Relaxed surfaces of BiSb (R-3m)

Miller indices refer to the conventional cell with roughly a = 4.3 Å, c = 26.2 Å. A slab's termination, or an adsorbate's site, needn't be the most stable one. Unless it was free, the lattice is the bulk crystal's, which may come from another functional.

A (0001) slab (4 Bi and 4 Sb atoms), relaxed in r2SCAN+D4:
8
Lattice="4.3373 0 0 -2.1686 3.7562 0 0 0 28.4622" pbc="T T F"
Bi 0 0 7.219
Sb 2.169 1.252 8.817
Sb 0 2.504 11.112
Bi 0 0 12.72
Bi 0 2.504 15.742
Sb 0 0 17.35
Sb 2.169 1.252 19.645
Bi 0 2.504 21.243
